Relaxed structures from a DFT study of CH3NC adsorbed on Ni-terminated δ-Ni2Si(100) (axes b < a < c)

They can include metastable forms and reference structures, such as a clean host or a free molecule. Learned potentials proposed many of the starting structures, and made any amorphous part.

A slab (C2H3NNi48Si24), relaxed in rev-vdW-DF2 with the first 32 atoms held:
78
Lattice="10.2355 0 0 -0.551 10.2207 0 0 0 25" pbc="T T F"
Ni 0.311 1.679 6
Ni 7.85 4.234 6
Ni 5.154 6.789 6
Ni 2.457 9.344 6
Ni 4.737 0.949 6.646
Ni 2.041 3.504 6.646
Ni 9.58 6.059 6.646
Ni 6.883 8.614 6.646
Si 9.008 0.055 6.872
Si 6.311 2.61 6.872
Si 3.615 5.165 6.872
Si 0.918 7.72 6.872
Si 2.542 1.332 7.232
Si -0.155 3.887 7.232
Si 7.384 6.443 7.232
Si 4.687 8.998 7.232
Ni 8.507 2.226 7.459
Ni 5.81 4.782 7.459
Ni 3.114 7.337 7.459
Ni 0.417 9.892 7.459
Ni 6.777 0.401 8.104
Ni 4.081 2.956 8.104
Ni 1.384 5.511 8.104
Ni 8.923 8.067 8.104
Ni 0.762 2.154 8.508
Ni 8.3 4.709 8.508
Ni 5.604 7.264 8.508
Ni 2.907 9.819 8.508
Ni 9.268 0.329 9.154
Ni 6.571 2.884 9.154
Ni 3.874 5.439 9.154
Ni 1.178 7.994 9.154
Si 9.83 6.324 9.245
Si 4.998 1.223 9.355
Si 2.31 3.771 9.361
Si 7.136 8.896 9.364
Si 8.73 2.46 9.795
Si 6.028 5.016 9.796
Si 3.348 7.572 9.776
Si 0.641 10.137 9.78
Ni 2.777 1.58 9.938
Ni 0.083 4.128 9.895
Ni 7.611 6.691 9.899
Ni 4.925 9.245 9.944
Ni 7.197 0.839 10.543
Ni 4.493 3.398 10.544
Ni 1.825 5.909 10.568
Ni 9.303 8.528 10.561
Ni 0.36 1.725 11.033
Ni 5.207 6.846 11.032
Ni 2.511 9.401 11.038
Ni 7.857 4.249 11.084
Ni 9.548 6.023 11.429
Ni 4.73 0.939 11.587
Ni 2.003 3.509 11.613
Ni 6.907 8.568 11.619
Si 0.915 7.716 11.884
Ni 8.49 2.159 12.234
Si -0.196 3.847 12.191
Ni 5.736 4.767 12.236
Si 7.356 6.395 12.21
Ni 3.117 7.312 12.205
Ni 0.393 9.887 12.224
Si 2.534 1.328 12.265
Si 6.255 2.555 12.294
Si 4.695 8.989 12.271
Si 8.393 10.159 12.329
Si 3.49 5.09 12.371
Ni 6.745 0.368 12.915
Ni 4.047 2.918 12.917
Ni 1.225 5.554 12.958
Ni 9.017 7.878 12.974
C -0.35 6.907 14.191
N 0.413 6.071 14.688
H 0.465 4.489 16.043
C 0.665 5.569 16.026
H 1.723 5.731 16.273
H 0.023 6.083 16.754

A slab (C2H3NNi48Si24), relaxed in rev-vdW-DF2 with the first 32 atoms held:
78
Lattice="10.2355 0 0 -0.551 10.2207 0 0 0 25" pbc="T T F"
Ni 0.311 1.679 6
Ni 7.85 4.234 6
Ni 5.154 6.789 6
Ni 2.457 9.344 6
Ni 4.737 0.949 6.646
Ni 2.041 3.504 6.646
Ni 9.58 6.059 6.646
Ni 6.883 8.614 6.646
Si 9.008 0.055 6.872
Si 6.311 2.61 6.872
Si 3.615 5.165 6.872
Si 0.918 7.72 6.872
Si 2.542 1.332 7.232
Si -0.155 3.887 7.232
Si 7.384 6.443 7.232
Si 4.687 8.998 7.232
Ni 8.507 2.226 7.459
Ni 5.81 4.782 7.459
Ni 3.114 7.337 7.459
Ni 0.417 9.892 7.459
Ni 6.777 0.401 8.104
Ni 4.081 2.956 8.104
Ni 1.384 5.511 8.104
Ni 8.923 8.067 8.104
Ni 0.762 2.154 8.508
Ni 8.3 4.709 8.508
Ni 5.604 7.264 8.508
Ni 2.907 9.819 8.508
Ni 9.268 0.329 9.154
Ni 6.571 2.884 9.154
Ni 3.874 5.439 9.154
Ni 1.178 7.994 9.154
Si 4.999 1.22 9.345
Si 2.304 3.775 9.326
Si 9.836 6.337 9.326
Si 7.14 8.89 9.345
Si 8.732 2.463 9.792
Si 6.036 5.019 9.787
Si 3.332 7.567 9.796
Si 0.642 10.13 9.787
Ni 2.777 1.576 9.923
Ni 0.078 4.133 9.909
Ni 7.615 6.691 9.923
Ni 4.918 9.241 9.927
Ni 7.197 0.844 10.539
Ni 4.507 3.387 10.532
Ni 9.33 8.515 10.531
Ni 1.784 5.934 10.59
Ni 0.35 1.715 11.05
Ni 7.884 4.274 11.05
Ni 5.192 6.827 11.04
Ni 2.492 9.385 11.04
Ni 2.016 3.483 11.547
Ni 9.56 6.033 11.547
Ni 4.715 0.922 11.575
Ni 6.858 8.591 11.575
Si 2.519 1.313 12.249
Ni 8.482 2.2 12.224
Si -0.168 3.874 12.227
Ni 5.776 4.748 12.22
Si 3.541 5.094 12.234
Si 7.366 6.419 12.249
Ni 3.094 7.316 12.218
Si 0.851 7.643 12.232
Ni 0.386 9.857 12.22
Si 6.243 2.534 12.287
Si 4.672 8.981 12.26
Si 8.384 10.203 12.287
Ni 6.738 0.36 12.904
Ni 4.037 2.916 12.882
Ni 8.885 8.02 12.882
Ni 1.35 5.477 12.996
C 1.3 5.434 14.794
N 1.267 5.409 15.97
C 1.218 5.375 17.378
H 1.157 4.334 17.728
H 0.335 5.923 17.737
H 2.121 5.84 17.798

A slab (C2H3NNi48Si24), relaxed in rev-vdW-DF2 with the first 32 atoms held:
78
Lattice="10.2355 0 0 -0.551 10.2207 0 0 0 25" pbc="T T F"
Ni 0.311 1.679 6
Ni 7.85 4.234 6
Ni 5.154 6.789 6
Ni 2.457 9.344 6
Ni 4.737 0.949 6.646
Ni 2.041 3.504 6.646
Ni 9.58 6.059 6.646
Ni 6.883 8.614 6.646
Si 9.008 0.055 6.872
Si 6.311 2.61 6.872
Si 3.615 5.165 6.872
Si 0.918 7.72 6.872
Si 2.542 1.332 7.232
Si -0.155 3.887 7.232
Si 7.384 6.443 7.232
Si 4.687 8.998 7.232
Ni 8.507 2.226 7.459
Ni 5.81 4.782 7.459
Ni 3.114 7.337 7.459
Ni 0.417 9.892 7.459
Ni 6.777 0.401 8.104
Ni 4.081 2.956 8.104
Ni 1.384 5.511 8.104
Ni 8.923 8.067 8.104
Ni 0.762 2.154 8.508
Ni 8.3 4.709 8.508
Ni 5.604 7.264 8.508
Ni 2.907 9.819 8.508
Ni 9.268 0.329 9.154
Ni 6.571 2.884 9.154
Ni 3.874 5.439 9.154
Ni 1.178 7.994 9.154
Si 9.831 6.324 9.245
Si 4.997 1.224 9.355
Si 2.309 3.772 9.364
Si 7.135 8.898 9.361
Si 8.729 2.456 9.796
Si 6.031 5.017 9.795
Si 3.346 7.574 9.78
Si 0.639 10.139 9.776
Ni 2.776 1.582 9.944
Ni 0.081 4.127 9.899
Ni 7.611 6.693 9.894
Ni 4.922 9.246 9.938
Ni 7.196 0.837 10.544
Ni 4.495 3.399 10.543
Ni 1.824 5.917 10.562
Ni 9.296 8.528 10.569
Ni 0.365 1.735 11.032
Ni 5.196 6.84 11.033
Ni 2.51 9.401 11.039
Ni 7.865 4.241 11.084
Ni 9.545 6.026 11.428
Ni 4.727 0.941 11.586
Ni 1.994 3.525 11.619
Ni 6.889 8.577 11.612
Si 0.913 7.716 11.888
Ni 8.496 2.152 12.237
Si -0.201 3.856 12.209
Ni 5.744 4.76 12.234
Si 7.344 6.399 12.189
Ni 3.11 7.312 12.224
Ni 0.391 9.893 12.205
Si 2.532 1.339 12.27
Si 6.26 2.55 12.295
Si 3.502 5.095 12.329
Si 4.683 8.99 12.265
Si 8.388 10.146 12.369
Ni 6.74 0.365 12.917
Ni 4.05 2.922 12.915
Ni 1.191 5.594 12.975
Ni 8.971 7.909 12.958
C 0.166 6.402 14.189
N 9.518 7.109 14.685
H 7.908 7.015 16.003
C 8.97 7.296 16.016
H 9.046 8.357 16.287
H 9.515 6.679 16.742

A slab (C2H3NNi48Si24), relaxed in rev-vdW-DF2 with the first 32 atoms held:
78
Lattice="10.2355 0 0 -0.551 10.2207 0 0 0 25" pbc="T T F"
Ni 0.311 1.679 6
Ni 7.85 4.234 6
Ni 5.154 6.789 6
Ni 2.457 9.344 6
Ni 4.737 0.949 6.646
Ni 2.041 3.504 6.646
Ni 9.58 6.059 6.646
Ni 6.883 8.614 6.646
Si 9.008 0.055 6.872
Si 6.311 2.61 6.872
Si 3.615 5.165 6.872
Si 0.918 7.72 6.872
Si 2.542 1.332 7.232
Si -0.155 3.887 7.232
Si 7.384 6.443 7.232
Si 4.687 8.998 7.232
Ni 8.507 2.226 7.459
Ni 5.81 4.782 7.459
Ni 3.114 7.337 7.459
Ni 0.417 9.892 7.459
Ni 6.777 0.401 8.104
Ni 4.081 2.956 8.104
Ni 1.384 5.511 8.104
Ni 8.923 8.067 8.104
Ni 0.762 2.154 8.508
Ni 8.3 4.709 8.508
Ni 5.604 7.264 8.508
Ni 2.907 9.819 8.508
Ni 9.268 0.329 9.154
Ni 6.571 2.884 9.154
Ni 3.874 5.439 9.154
Ni 1.178 7.994 9.154
Si 4.999 1.22 9.345
Si 2.305 3.775 9.325
Si 9.836 6.337 9.325
Si 7.14 8.89 9.345
Si 8.731 2.463 9.792
Si 6.036 5.019 9.787
Si 3.331 7.566 9.797
Si 0.642 10.13 9.787
Ni 2.777 1.575 9.923
Ni 0.079 4.134 9.907
Ni 7.614 6.691 9.923
Ni 4.918 9.241 9.927
Ni 7.197 0.844 10.539
Ni 4.506 3.387 10.532
Ni 9.33 8.515 10.532
Ni 1.784 5.933 10.591
Ni 7.884 4.274 11.05
Ni 5.191 6.826 11.041
Ni 2.492 9.384 11.041
Ni 0.349 1.714 11.05
Ni 2.017 3.482 11.545
Ni 9.56 6.034 11.546
Ni 4.715 0.922 11.575
Ni 6.857 8.591 11.575
Si 2.519 1.312 12.248
Ni 8.481 2.199 12.225
Si -0.169 3.873 12.221
Ni 5.776 4.748 12.22
Si 3.541 5.093 12.237
Si 7.365 6.419 12.248
Ni 3.093 7.315 12.22
Si 0.85 7.642 12.239
Ni 0.385 9.856 12.22
Si 6.243 2.533 12.287
Si 4.671 8.98 12.26
Si 8.384 10.203 12.287
Ni 6.737 0.359 12.903
Ni 4.036 2.915 12.882
Ni 8.884 8.02 12.883
Ni 1.348 5.472 12.996
C 1.253 5.364 14.789
N 1.173 5.272 15.959
C 1.022 5.108 17.351
H -0.041 5.176 17.624
H 1.406 4.125 17.657
H 1.578 5.891 17.887

A slab (C2H3NNi48Si24), relaxed in rev-vdW-DF2 with the first 32 atoms held:
78
Lattice="10.2355 0 0 -0.551 10.2207 0 0 0 25" pbc="T T F"
Ni 0.311 1.679 6
Ni 7.85 4.234 6
Ni 5.154 6.789 6
Ni 2.457 9.344 6
Ni 4.737 0.949 6.646
Ni 2.041 3.504 6.646
Ni 9.58 6.059 6.646
Ni 6.883 8.614 6.646
Si 9.008 0.055 6.872
Si 6.311 2.61 6.872
Si 3.615 5.165 6.872
Si 0.918 7.72 6.872
Si 2.542 1.332 7.232
Si -0.155 3.887 7.232
Si 7.384 6.443 7.232
Si 4.687 8.998 7.232
Ni 8.507 2.226 7.459
Ni 5.81 4.782 7.459
Ni 3.114 7.337 7.459
Ni 0.417 9.892 7.459
Ni 6.777 0.401 8.104
Ni 4.081 2.956 8.104
Ni 1.384 5.511 8.104
Ni 8.923 8.067 8.104
Ni 0.762 2.154 8.508
Ni 8.3 4.709 8.508
Ni 5.604 7.264 8.508
Ni 2.907 9.819 8.508
Ni 9.268 0.329 9.154
Ni 6.571 2.884 9.154
Ni 3.874 5.439 9.154
Ni 1.178 7.994 9.154
Si 4.994 1.224 9.345
Si 2.302 3.775 9.345
Si 9.843 6.33 9.325
Si 7.139 8.892 9.326
Si 8.732 2.465 9.787
Si 6.035 5.019 9.792
Si 3.34 7.574 9.787
Si 0.635 10.122 9.796
Ni 2.773 1.576 9.927
Ni 0.08 4.131 9.923
Ni 7.617 6.688 9.909
Ni 4.918 9.246 9.923
Ni 7.185 0.85 10.532
Ni 4.5 3.399 10.539
Ni 1.81 5.942 10.532
Ni 9.323 8.489 10.59
Ni 0.347 1.719 11.04
Ni 7.889 4.27 11.05
Ni 5.188 6.83 11.05
Ni 2.495 9.382 11.04
Ni 9.555 6.038 11.546
Ni 6.864 8.588 11.547
Ni 4.712 0.926 11.575
Ni 2.019 3.477 11.576
Ni 8.476 2.191 12.22
Si -0.178 3.868 12.249
Ni 5.785 4.755 12.224
Si 7.371 6.429 12.227
Ni 3.08 7.303 12.22
Si 0.844 7.649 12.233
Si 4.669 8.974 12.249
Ni 0.397 9.871 12.218
Si 8.389 10.198 12.235
Si 2.526 1.315 12.26
Si 6.239 2.538 12.287
Si 3.546 5.088 12.288
Ni 6.739 0.355 12.882
Ni 4.041 2.914 12.904
Ni 1.34 5.471 12.882
Ni 8.889 8.031 12.996
C 8.845 7.973 14.794
N 8.818 7.933 15.969
C 8.78 7.873 17.377
H 8.328 6.925 17.701
H 9.799 7.939 17.784
H 8.184 8.707 17.774
